Relaxed structures from a DFT study of Cu at the coincidence interface of Al(111) with Ti-terminated TiN(111)

They can include metastable forms and reference structures, such as a clean host or a free molecule. Learned potentials proposed many of the starting structures, and made any amorphous part.

A slab (Al77N36Ti48, net moment 7.3 μB), relaxed in r2SCAN with the first 37 atoms held:
161
Lattice="9.8873 2.4465 0 -7.0623 7.3394 0 0 0 34.39" pbc="T T F"
N 0.51 1.651 12.613
N 8.289 2.085 12.632
N -2.309 2.472 12.582
N 5.453 2.889 12.619
N 2.589 3.69 12.619
N -0.232 4.516 12.582
N -3.04 5.293 12.582
N 4.727 5.708 12.613
N -5.85 6.095 12.632
N 1.868 6.548 12.632
N -0.93 7.368 12.613
N -3.735 8.148 12.619
Ti 4.965 1.277 13.782
Ti 2.176 2.038 13.782
Ti -0.648 2.907 13.762
Ti 7.121 3.331 13.797
Ti -3.494 3.637 13.762
Ti 4.229 4.073 13.782
Ti 1.372 4.914 13.797
Ti -1.438 5.737 13.762
Ti -4.186 6.482 13.797
Ti 3.514 6.868 13.76
Ti -6.95 7.361 13.76
Ti 0.68 7.838 13.76
Al 3.79 2.463 16.039
Al 6.525 2.105 16.068
Al -1.913 2.465 16.087
Al 0.879 2.618 16.066
Al -0.423 4.862 16.087
Al 5.38 4.905 16.066
Al -3.244 4.954 16.087
Al 2.732 5.011 16.068
Al -1.952 7.204 16.066
Al -4.95 7.612 16.068
Al 9.144 2.447 16.217
Al 1.126 7.108 16.217
Al 3.923 7.62 16.217
Ti 0.024 0.018 6.502
Ti 4.966 1.243 6.5
Ti 2.143 2.056 6.5
Ti -0.682 2.872 6.501
Ti 7.084 3.28 6.501
Ti -3.51 3.687 6.501
Ti 4.259 4.095 6.5
Ti 1.436 4.91 6.501
Ti -1.39 5.728 6.501
Ti -4.214 6.543 6.501
Ti 3.553 6.949 6.502
Ti 0.728 7.766 6.502
N 1.673 0.423 7.645
N -1.152 1.24 7.643
N 6.616 1.651 7.645
N 3.79 2.464 7.647
N 0.965 3.279 7.644
N -1.86 4.095 7.641
N 5.908 4.502 7.644
N -4.687 4.908 7.643
N 3.081 5.317 7.645
N 0.258 6.136 7.643
N -2.567 6.95 7.644
N 2.377 8.172 7.644
Ti 3.319 0.832 8.865
Ti 0.497 1.647 8.862
Ti 8.265 2.057 8.863
Ti -2.329 2.462 8.86
Ti 5.438 2.871 8.864
Ti 2.612 3.687 8.865
Ti -0.212 4.505 8.86
Ti -3.04 5.317 8.86
Ti 4.729 5.723 8.862
Ti -5.863 6.13 8.863
Ti 1.904 6.543 8.863
Ti -0.92 7.36 8.862
N 0.029 0.014 10.134
N 4.968 1.245 10.135
N 2.145 2.052 10.135
N -0.679 2.871 10.124
N 7.09 3.282 10.13
N -3.511 3.683 10.124
N 4.256 4.093 10.135
N 1.431 4.912 10.13
N -1.391 5.729 10.124
N -4.214 6.536 10.131
N 3.549 6.945 10.134
N 0.729 7.77 10.134
Ti -1.146 1.236 11.403
Ti 6.62 1.66 11.4
Ti 3.79 2.462 11.402
Ti 0.968 3.274 11.398
Ti -1.86 4.093 11.385
Ti 5.904 4.5 11.397
Ti -4.692 4.904 11.402
Ti 3.07 5.316 11.4
Ti 0.258 6.141 11.402
Ti -2.565 6.952 11.397
Ti -5.383 7.753 11.401
Ti 2.377 8.172 11.407
Al -0.472 1.648 18.424
Al 5.177 1.644 18.415
Al 2.366 1.679 18.415
Al -1.869 4.094 18.414
Al 0.987 4.104 18.404
Al 3.804 4.1 18.423
Al 6.595 4.074 18.41
Al -0.447 6.533 18.421
Al -3.3 6.564 18.4
Al 5.205 6.559 18.431
Al 2.424 6.537 18.482
Al -6.12 6.586 18.479
Al 0.93 8.955 18.48
Al 0.944 0.861 20.738
Al -0.463 3.294 20.706
Al 2.366 3.299 20.735
Al 5.181 3.294 20.734
Al 8.002 3.289 20.726
Al -4.694 5.739 20.728
Al -1.884 5.739 20.7
Al 0.955 5.736 20.725
Al 6.6 5.727 20.714
Al -3.3 8.197 20.723
Al -0.48 8.182 20.736
Al 3.793 5.731 20.757
Al 2.37 8.179 20.752
Al 0.929 2.496 23.048
Al 6.579 2.502 23.046
Al 9.414 2.494 23.042
Al -3.316 4.924 23.04
Al -0.471 4.937 22.995
Al -4.719 7.389 23.048
Al -1.898 7.389 23
Al 0.932 7.391 23.007
Al -1.9 2.488 23.054
Al 3.756 2.507 23.069
Al 2.354 4.933 23.054
Al 5.17 4.936 23.072
Al 3.767 7.376 23.07
Al 5.168 1.645 25.3
Al 0.923 4.121 25.343
Al -1.86 4.157 25.279
Al -3.337 6.556 25.316
Al -0.496 6.586 25.291
Al 2.281 6.596 25.302
Al 0.93 9.068 25.346
Al -0.503 1.656 25.362
Al 2.331 1.719 25.356
Al 3.756 4.146 25.435
Al 6.56 4.16 25.416
Al -6.101 6.566 25.359
Al 5.152 6.553 25.462
Al -0.439 5.014 27.606
Al -2.067 7.321 27.61
Al 0.749 7.563 27.62
Al 4.758 2.737 27.723
Al -2.737 3.407 27.699
Al -4.389 5.638 27.744
Al 7.479 3.112 27.763
Al 2.25 3.897 27.758
Al 3.292 6.452 27.769
Al 2.431 1.058 27.947
Al -0.062 2.31 27.912
Al 2.91 9.3 27.87

A slab (Al76CuN36Ti48, net moment 7.2 μB), relaxed in r2SCAN with the first 37 atoms held:
161
Lattice="9.8873 2.4465 0 -7.0623 7.3394 0 0 0 34.39" pbc="T T F"
N 0.51 1.651 12.613
N 8.289 2.085 12.632
N -2.309 2.472 12.582
N 5.453 2.889 12.619
N 2.589 3.69 12.619
N -0.232 4.516 12.582
N -3.04 5.293 12.582
N 4.727 5.708 12.613
N -5.85 6.095 12.632
N 1.868 6.548 12.632
N -0.93 7.368 12.613
N -3.735 8.148 12.619
Ti 4.965 1.277 13.782
Ti 2.176 2.038 13.782
Ti -0.648 2.907 13.762
Ti 7.121 3.331 13.797
Ti -3.494 3.637 13.762
Ti 4.229 4.073 13.782
Ti 1.372 4.914 13.797
Ti -1.438 5.737 13.762
Ti -4.186 6.482 13.797
Ti 3.514 6.868 13.76
Ti -6.95 7.361 13.76
Ti 0.68 7.838 13.76
Al 3.79 2.463 16.039
Al 6.525 2.105 16.068
Al -1.913 2.465 16.087
Al 0.879 2.618 16.066
Al -0.423 4.862 16.087
Al 5.38 4.905 16.066
Al -3.244 4.954 16.087
Al 2.732 5.011 16.068
Al -1.952 7.204 16.066
Al -4.95 7.612 16.068
Al 9.144 2.447 16.217
Al 1.126 7.108 16.217
Al 3.923 7.62 16.217
Ti 0.024 0.018 6.503
Ti 4.966 1.243 6.5
Ti 2.143 2.056 6.5
Ti -0.682 2.871 6.501
Ti 7.084 3.28 6.502
Ti -3.509 3.687 6.501
Ti 4.259 4.094 6.5
Ti 1.436 4.91 6.502
Ti -1.39 5.728 6.501
Ti -4.214 6.543 6.502
Ti 3.553 6.948 6.503
Ti 0.728 7.766 6.503
N 1.672 0.423 7.646
N -1.152 1.24 7.643
N 6.615 1.651 7.646
N 3.79 2.463 7.647
N 0.965 3.279 7.644
N -1.86 4.094 7.642
N 5.908 4.502 7.645
N -4.687 4.908 7.643
N 3.081 5.317 7.646
N 0.258 6.135 7.643
N -2.567 6.949 7.645
N 2.377 8.172 7.644
Ti 3.319 0.832 8.865
Ti 0.497 1.647 8.862
Ti 8.265 2.056 8.864
Ti -2.329 2.462 8.861
Ti 5.438 2.871 8.865
Ti 2.612 3.687 8.865
Ti -0.212 4.505 8.861
Ti -3.04 5.317 8.861
Ti 4.729 5.723 8.863
Ti -5.863 6.13 8.864
Ti 1.904 6.543 8.864
Ti -0.92 7.359 8.862
N 0.029 0.014 10.134
N 4.968 1.244 10.135
N 2.145 2.052 10.135
N -0.679 2.871 10.125
N 7.09 3.282 10.131
N -3.511 3.683 10.125
N 4.256 4.093 10.135
N 1.431 4.912 10.131
N -1.391 5.729 10.125
N -4.214 6.536 10.131
N 3.549 6.945 10.134
N 0.729 7.77 10.134
Ti -1.146 1.236 11.402
Ti 6.62 1.66 11.4
Ti 3.79 2.462 11.402
Ti 0.968 3.274 11.397
Ti -1.861 4.094 11.385
Ti 5.903 4.5 11.397
Ti -4.693 4.903 11.403
Ti 3.071 5.315 11.4
Ti 0.258 6.141 11.402
Ti -2.565 6.952 11.397
Ti -5.383 7.752 11.4
Ti 2.377 8.171 11.407
Al -0.462 1.645 18.433
Al 5.185 1.636 18.42
Al 2.373 1.67 18.423
Al -1.861 4.095 18.423
Al 0.991 4.095 18.412
Al 3.811 4.089 18.423
Al 6.606 4.074 18.414
Al -0.44 6.523 18.431
Al -3.287 6.56 18.408
Al 5.211 6.555 18.429
Al 2.424 6.533 18.484
Al -6.109 6.59 18.485
Al 0.932 8.955 18.485
Al -0.452 3.286 20.715
Al 2.373 3.289 20.743
Al 5.193 3.283 20.735
Al 8.017 3.287 20.735
Al -4.676 5.732 20.733
Al -1.871 5.729 20.721
Al 0.955 5.724 20.741
Al 6.614 5.725 20.72
Al -3.284 8.184 20.738
Al 0.956 0.848 20.759
Al 3.797 5.723 20.751
Al -0.468 8.175 20.751
Al 2.371 8.177 20.763
Al 0.944 2.481 23.047
Al 3.764 2.48 23.045
Al -0.464 4.926 23.043
Al -4.701 7.371 23.043
Al -1.876 7.371 23.041
Al 3.777 7.369 23.046
Al -1.878 2.484 23.055
Al 6.594 2.489 23.052
Al 9.42 2.5 23.068
Al -3.277 4.92 23.058
Al 2.347 4.919 23.058
Al 5.188 4.926 23.056
Al 0.945 7.37 23.051
Al 2.363 1.663 25.338
Al 5.165 1.663 25.313
Al 3.758 4.133 25.334
Al -6.152 6.564 25.343
Al -3.3 6.562 25.323
Al -0.466 6.552 25.336
Al -0.468 1.7 25.394
Al -1.856 4.114 25.395
Al 0.928 4.09 25.384
Al 6.584 4.125 25.364
Al 2.356 6.557 25.351
Al 5.196 6.585 25.361
Al 0.922 9.015 25.353
Cu -3.258 8.155 27.349
Al 0.961 0.882 27.648
Al 5.117 3.247 27.643
Al 2.364 3.262 27.642
Al -4.74 5.836 27.649
Al -1.94 5.798 27.649
Al 7.994 3.295 27.671
Al 0.917 5.737 27.659
Al 3.81 5.754 27.672
Al 6.598 5.755 27.674
Al -0.543 8.205 27.652
Al 2.323 8.159 27.685

A slab (Al77N36Ti48, net moment 7.2 μB), relaxed in r2SCAN with the first 37 atoms held:
161
Lattice="9.8873 2.4465 0 -7.0623 7.3394 0 0 0 34.39" pbc="T T F"
N 0.51 1.651 12.613
N 8.289 2.085 12.632
N -2.309 2.472 12.582
N 5.453 2.889 12.619
N 2.589 3.69 12.619
N -0.232 4.516 12.582
N -3.04 5.293 12.582
N 4.727 5.708 12.613
N -5.85 6.095 12.632
N 1.868 6.548 12.632
N -0.93 7.368 12.613
N -3.735 8.148 12.619
Ti 4.965 1.277 13.782
Ti 2.176 2.038 13.782
Ti -0.648 2.907 13.762
Ti 7.121 3.331 13.797
Ti -3.494 3.637 13.762
Ti 4.229 4.073 13.782
Ti 1.372 4.914 13.797
Ti -1.438 5.737 13.762
Ti -4.186 6.482 13.797
Ti 3.514 6.868 13.76
Ti -6.95 7.361 13.76
Ti 0.68 7.838 13.76
Al 3.79 2.463 16.039
Al 6.525 2.105 16.068
Al -1.913 2.465 16.087
Al 0.879 2.618 16.066
Al -0.423 4.862 16.087
Al 5.38 4.905 16.066
Al -3.244 4.954 16.087
Al 2.732 5.011 16.068
Al -1.952 7.204 16.066
Al -4.95 7.612 16.068
Al 9.144 2.447 16.217
Al 1.126 7.108 16.217
Al 3.923 7.62 16.217
Ti 0.024 0.018 6.501
Ti 4.966 1.243 6.499
Ti 2.143 2.056 6.499
Ti -0.682 2.872 6.5
Ti 7.084 3.28 6.5
Ti -3.509 3.687 6.5
Ti 4.259 4.094 6.499
Ti 1.436 4.91 6.5
Ti -1.39 5.728 6.5
Ti -4.214 6.543 6.501
Ti 3.554 6.949 6.501
Ti 0.728 7.766 6.501
N 1.673 0.423 7.644
N -1.152 1.24 7.642
N 6.616 1.651 7.644
N 3.79 2.464 7.646
N 0.965 3.279 7.643
N -1.86 4.094 7.64
N 5.908 4.502 7.643
N -4.687 4.908 7.642
N 3.081 5.317 7.644
N 0.258 6.135 7.642
N -2.567 6.949 7.643
N 2.377 8.172 7.643
Ti 3.319 0.832 8.864
Ti 0.497 1.647 8.861
Ti 8.265 2.056 8.863
Ti -2.329 2.462 8.86
Ti 5.438 2.871 8.864
Ti 2.612 3.687 8.864
Ti -0.212 4.505 8.86
Ti -3.04 5.317 8.86
Ti 4.729 5.723 8.861
Ti -5.863 6.13 8.863
Ti 1.904 6.543 8.863
Ti -0.92 7.359 8.861
N 0.029 0.014 10.134
N 4.968 1.244 10.134
N 2.145 2.052 10.135
N -0.679 2.871 10.124
N 7.09 3.282 10.13
N -3.511 3.683 10.124
N 4.256 4.093 10.134
N 1.431 4.912 10.13
N -1.391 5.729 10.124
N -4.214 6.536 10.13
N 3.549 6.945 10.134
N 0.729 7.77 10.133
Ti -1.146 1.236 11.402
Ti 6.62 1.66 11.4
Ti 3.79 2.463 11.402
Ti 0.968 3.274 11.397
Ti -1.86 4.094 11.385
Ti 5.904 4.5 11.397
Ti -4.692 4.904 11.402
Ti 3.07 5.315 11.4
Ti 0.258 6.141 11.402
Ti -2.565 6.953 11.397
Ti -5.383 7.752 11.4
Ti 2.377 8.171 11.406
Al -0.462 1.647 18.431
Al 5.184 1.637 18.42
Al 2.373 1.673 18.42
Al -1.861 4.096 18.42
Al 0.991 4.098 18.41
Al 3.81 4.091 18.423
Al 6.605 4.076 18.414
Al -0.438 6.524 18.429
Al -3.286 6.56 18.407
Al 5.212 6.557 18.43
Al 2.426 6.535 18.484
Al -6.108 6.589 18.484
Al 0.934 8.955 18.485
Al -0.453 3.292 20.711
Al 2.372 3.294 20.742
Al 5.191 3.284 20.735
Al 8.014 3.287 20.732
Al -4.68 5.735 20.731
Al -1.873 5.731 20.716
Al 0.954 5.728 20.74
Al 6.614 5.729 20.717
Al -3.286 8.186 20.734
Al 0.954 0.853 20.755
Al 3.796 5.725 20.752
Al -0.469 8.173 20.751
Al 2.368 8.178 20.763
Al -1.882 2.488 23.041
Al 0.941 2.485 23.044
Al 3.764 2.481 23.048
Al 6.593 2.491 23.049
Al -0.464 4.932 23.04
Al 5.186 4.931 23.05
Al -4.701 7.376 23.046
Al -1.879 7.375 23.046
Al 0.945 7.373 23.05
Al 3.779 7.375 23.044
Al 9.421 2.502 23.06
Al -3.281 4.929 23.051
Al 2.348 4.92 23.058
Al 2.348 1.672 25.345
Al 5.177 1.673 25.332
Al 3.757 4.117 25.342
Al 6.592 4.129 25.346
Al -6.133 6.572 25.347
Al -3.296 6.56 25.341
Al -0.47 6.569 25.346
Al 2.359 6.559 25.346
Al 5.191 6.574 25.349
Al 0.943 9.025 25.34
Al -0.474 1.709 25.375
Al -1.865 4.116 25.369
Al 0.916 4.111 25.373
Al 0.92 0.892 27.656
Al 2.334 3.303 27.652
Al 5.147 3.297 27.662
Al 7.997 3.311 27.659
Al -1.882 5.746 27.659
Al 0.933 5.743 27.659
Al -4.757 5.797 27.664
Al 3.808 5.758 27.664
Al 6.608 5.761 27.657
Al -3.287 8.18 27.651
Al -0.48 8.221 27.667
Al 2.329 8.161 27.675

A slab (Al76CuN36Ti48, net moment 7.2 μB), relaxed in r2SCAN with the first 37 atoms held:
161
Lattice="9.8873 2.4465 0 -7.0623 7.3394 0 0 0 34.39" pbc="T T F"
N 0.51 1.651 12.613
N 8.289 2.085 12.632
N -2.309 2.472 12.582
N 5.453 2.889 12.619
N 2.589 3.69 12.619
N -0.232 4.516 12.582
N -3.04 5.293 12.582
N 4.727 5.708 12.613
N -5.85 6.095 12.632
N 1.868 6.548 12.632
N -0.93 7.368 12.613
N -3.735 8.148 12.619
Ti 4.965 1.277 13.782
Ti 2.176 2.038 13.782
Ti -0.648 2.907 13.762
Ti 7.121 3.331 13.797
Ti -3.494 3.637 13.762
Ti 4.229 4.073 13.782
Ti 1.372 4.914 13.797
Ti -1.438 5.737 13.762
Ti -4.186 6.482 13.797
Ti 3.514 6.868 13.76
Ti -6.95 7.361 13.76
Ti 0.68 7.838 13.76
Al 3.79 2.463 16.039
Al 6.525 2.105 16.068
Al -1.913 2.465 16.087
Al 0.879 2.618 16.066
Al -0.423 4.862 16.087
Al 5.38 4.905 16.066
Al -3.244 4.954 16.087
Al 2.732 5.011 16.068
Al -1.952 7.204 16.066
Al -4.95 7.612 16.068
Al 9.144 2.447 16.217
Al 1.126 7.108 16.217
Al 3.923 7.62 16.217
Ti 0.025 0.018 6.502
Ti 4.967 1.243 6.5
Ti 2.144 2.056 6.5
Ti -0.682 2.872 6.501
Ti 7.085 3.28 6.501
Ti -3.509 3.687 6.501
Ti 4.26 4.094 6.5
Ti 1.436 4.909 6.501
Ti -1.389 5.728 6.501
Ti -4.213 6.543 6.501
Ti 3.554 6.949 6.502
Ti 0.729 7.766 6.502
N 1.673 0.423 7.645
N -1.151 1.24 7.643
N 6.616 1.65 7.645
N 3.79 2.464 7.647
N 0.966 3.279 7.644
N -1.86 4.095 7.641
N 5.908 4.502 7.644
N -4.686 4.908 7.643
N 3.082 5.317 7.645
N 0.258 6.135 7.643
N -2.566 6.949 7.644
N 2.378 8.172 7.644
Ti 3.319 0.832 8.865
Ti 0.498 1.647 8.862
Ti 8.266 2.056 8.864
Ti -2.328 2.462 8.86
Ti 5.439 2.871 8.865
Ti 2.613 3.687 8.865
Ti -0.211 4.505 8.86
Ti -3.039 5.317 8.86
Ti 4.73 5.723 8.862
Ti -5.862 6.13 8.863
Ti 1.905 6.543 8.864
Ti -0.919 7.359 8.862
N 0.029 0.014 10.134
N 4.968 1.244 10.135
N 2.146 2.052 10.135
N -0.678 2.871 10.125
N 7.09 3.282 10.13
N -3.51 3.683 10.125
N 4.257 4.093 10.135
N 1.432 4.912 10.131
N -1.391 5.729 10.125
N -4.213 6.536 10.131
N 3.55 6.945 10.134
N 0.729 7.77 10.134
Ti -1.145 1.236 11.402
Ti 6.62 1.66 11.4
Ti 3.79 2.462 11.402
Ti 0.968 3.274 11.398
Ti -1.86 4.093 11.385
Ti 5.904 4.5 11.397
Ti -4.692 4.903 11.402
Ti 3.07 5.315 11.4
Ti 0.258 6.141 11.402
Ti -2.565 6.952 11.397
Ti -5.383 7.753 11.4
Ti 2.377 8.171 11.406
Al 5.176 1.637 18.417
Al -0.469 1.655 18.435
Al 2.365 1.674 18.417
Al -1.865 4.101 18.421
Al 0.986 4.104 18.406
Al 3.801 4.095 18.421
Al 6.598 4.077 18.417
Al -0.448 6.532 18.428
Al -3.293 6.561 18.408
Al 5.204 6.564 18.431
Al 2.419 6.539 18.485
Al -6.115 6.593 18.484
Al 0.929 8.96 18.487
Al -0.461 3.299 20.724
Al 2.363 3.297 20.738
Al 5.185 3.29 20.73
Al 8.002 3.297 20.744
Al -4.688 5.739 20.734
Al -1.881 5.737 20.719
Al 0.946 5.735 20.741
Al 6.605 5.735 20.711
Al -3.297 8.19 20.731
Al -0.483 8.18 20.75
Al 0.949 0.86 20.753
Al 3.789 5.735 20.757
Al 2.371 8.186 20.762
Al 0.931 2.488 23.049
Al 9.414 2.496 23.05
Al -3.295 4.934 23.049
Al 2.341 4.932 23.05
Al 5.166 4.938 23.045
Al -4.709 7.38 23.05
Al -1.891 7.39 23.041
Al 0.936 7.386 23.034
Al -1.89 2.498 23.05
Al 3.755 2.496 23.05
Al 6.583 2.518 23.059
Al -0.49 4.926 23.055
Al 3.771 7.376 23.059
Al 2.357 1.662 25.343
Al 5.175 1.704 25.325
Al 0.925 4.118 25.334
Al 3.751 4.124 25.345
Al -3.296 6.566 25.34
Al -0.467 6.582 25.298
Al 0.92 9.04 25.346
Al -0.477 1.708 25.366
Al -1.936 4.148 25.417
Al 6.587 4.176 25.379
Al -6.13 6.567 25.352
Al 2.336 6.576 25.354
Al 5.174 6.554 25.362
Cu -1.785 5.905 27.337
Al -4.714 5.739 27.619
Al 0.899 5.759 27.645
Al -0.511 8.158 27.637
Al 0.915 0.867 27.661
Al 2.301 3.288 27.654
Al 5.152 3.297 27.658
Al 7.955 3.345 27.661
Al -0.55 3.388 27.654
Al 3.743 5.762 27.661
Al -3.283 8.149 27.651
Al 2.289 8.244 27.665

A slab (Al77N36Ti48, net moment 7.2 μB), relaxed in r2SCAN with the first 37 atoms held:
161
Lattice="9.8873 2.4465 0 -7.0623 7.3394 0 0 0 34.39" pbc="T T F"
N 0.51 1.651 12.613
N 8.289 2.085 12.632
N -2.309 2.472 12.582
N 5.453 2.889 12.619
N 2.589 3.69 12.619
N -0.232 4.516 12.582
N -3.04 5.293 12.582
N 4.727 5.708 12.613
N -5.85 6.095 12.632
N 1.868 6.548 12.632
N -0.93 7.368 12.613
N -3.735 8.148 12.619
Ti 4.965 1.277 13.782
Ti 2.176 2.038 13.782
Ti -0.648 2.907 13.762
Ti 7.121 3.331 13.797
Ti -3.494 3.637 13.762
Ti 4.229 4.073 13.782
Ti 1.372 4.914 13.797
Ti -1.438 5.737 13.762
Ti -4.186 6.482 13.797
Ti 3.514 6.868 13.76
Ti -6.95 7.361 13.76
Ti 0.68 7.838 13.76
Al 3.79 2.463 16.039
Al 6.525 2.105 16.068
Al -1.913 2.465 16.087
Al 0.879 2.618 16.066
Al -0.423 4.862 16.087
Al 5.38 4.905 16.066
Al -3.244 4.954 16.087
Al 2.732 5.011 16.068
Al -1.952 7.204 16.066
Al -4.95 7.612 16.068
Al 9.144 2.447 16.217
Al 1.126 7.108 16.217
Al 3.923 7.62 16.217
Ti 0.024 0.018 6.501
Ti 4.966 1.243 6.499
Ti 2.143 2.056 6.499
Ti -0.683 2.871 6.5
Ti 7.084 3.28 6.5
Ti -3.51 3.687 6.5
Ti 4.259 4.094 6.499
Ti 1.435 4.91 6.5
Ti -1.39 5.728 6.5
Ti -4.214 6.543 6.501
Ti 3.553 6.948 6.501
Ti 0.728 7.766 6.501
N 1.672 0.423 7.645
N -1.152 1.24 7.643
N 6.615 1.65 7.645
N 3.789 2.463 7.647
N 0.965 3.279 7.644
N -1.86 4.094 7.641
N 5.908 4.502 7.644
N -4.687 4.908 7.643
N 3.081 5.317 7.645
N 0.258 6.135 7.643
N -2.567 6.949 7.644
N 2.377 8.172 7.644
Ti 3.319 0.832 8.864
Ti 0.497 1.647 8.862
Ti 8.265 2.056 8.863
Ti -2.329 2.462 8.86
Ti 5.438 2.871 8.864
Ti 2.612 3.687 8.864
Ti -0.212 4.505 8.86
Ti -3.04 5.316 8.86
Ti 4.729 5.723 8.862
Ti -5.863 6.13 8.863
Ti 1.904 6.543 8.863
Ti -0.92 7.359 8.862
N 0.029 0.014 10.134
N 4.968 1.244 10.135
N 2.145 2.052 10.135
N -0.679 2.871 10.124
N 7.089 3.282 10.13
N -3.511 3.683 10.124
N 4.256 4.093 10.135
N 1.431 4.912 10.13
N -1.392 5.729 10.124
N -4.214 6.536 10.131
N 3.549 6.945 10.134
N 0.728 7.77 10.134
Ti -1.146 1.236 11.402
Ti 6.62 1.66 11.4
Ti 3.79 2.462 11.402
Ti 0.968 3.274 11.397
Ti -1.86 4.094 11.385
Ti 5.904 4.5 11.397
Ti -4.692 4.904 11.402
Ti 3.07 5.315 11.4
Ti 0.258 6.141 11.402
Ti -2.565 6.953 11.397
Ti -5.383 7.752 11.4
Ti 2.377 8.171 11.406
Al 5.179 1.634 18.418
Al -0.469 1.652 18.432
Al 2.369 1.672 18.417
Al -1.864 4.096 18.419
Al 0.989 4.1 18.404
Al 3.806 4.092 18.421
Al 6.6 4.073 18.415
Al -0.444 6.529 18.425
Al -3.292 6.558 18.406
Al 5.207 6.558 18.43
Al 2.424 6.536 18.485
Al -6.114 6.589 18.484
Al 0.933 8.955 18.486
Al 0.95 0.855 20.749
Al -0.458 3.295 20.718
Al 2.367 3.292 20.735
Al 5.189 3.282 20.732
Al 8.006 3.288 20.736
Al -4.689 5.735 20.73
Al -1.879 5.732 20.713
Al 0.951 5.726 20.735
Al 6.606 5.727 20.707
Al -3.292 8.186 20.731
Al 3.793 5.727 20.755
Al -0.479 8.171 20.75
Al 2.37 8.176 20.762
Al -1.885 2.484 23.036
Al 0.933 2.485 23.043
Al 3.76 2.49 23.05
Al 9.417 2.484 23.042
Al -3.291 4.93 23.039
Al 2.35 4.928 23.049
Al 5.176 4.931 23.043
Al -4.704 7.376 23.048
Al -1.886 7.378 23.047
Al 0.941 7.375 23.042
Al 6.585 2.502 23.057
Al -0.481 4.922 23.05
Al 3.78 7.371 23.053
Al -0.478 1.677 25.346
Al 2.343 1.678 25.331
Al 5.174 1.682 25.339
Al 0.921 4.123 25.34
Al 3.759 4.122 25.342
Al -6.123 6.563 25.341
Al -3.303 6.57 25.344
Al -0.481 6.56 25.343
Al 2.357 6.574 25.345
Al 0.925 9.017 25.341
Al -1.911 4.112 25.367
Al 6.589 4.15 25.368
Al 5.2 6.555 25.37
Al 0.939 0.851 27.659
Al -0.497 3.311 27.651
Al 2.318 3.298 27.651
Al 5.171 3.318 27.655
Al 7.975 3.328 27.652
Al -1.901 5.739 27.655
Al -4.725 5.755 27.653
Al 0.983 5.763 27.66
Al 3.782 5.757 27.651
Al -3.309 8.22 27.66
Al -0.504 8.158 27.664
Al 2.307 8.244 27.665
